Relaxed crystal structures

SrZnOSe (P63mc), relaxed in r2SCAN+rVV10:
{"group": "P6_3mc", "cell": {"a": 4.006, "c": 11.716}, "sites": [["Sr", "2b", "1/3", "2/3", 0], ["Zn", "2a", 0, 0, 0.2198], ["O", "2a", 0, 0, 0.059], ["Se", "2b", "1/3", "2/3", 0.299]]}

CuZn2AlSe4 (I-4), relaxed in r2SCAN+rVV10:
{"group": "I-4", "cell": {"a": 5.593, "c": 11.194}, "sites": [["Cu", "2a", 0, 0, 0], ["Zn", "2b", 0, 0, 0.5], ["Al", "2c", 0, 0.5, 0.25], ["Zn", "2d", 0, 0.5, 0.75], ["Se", "8g", 0.2429, 0.2512, 0.1245]]}
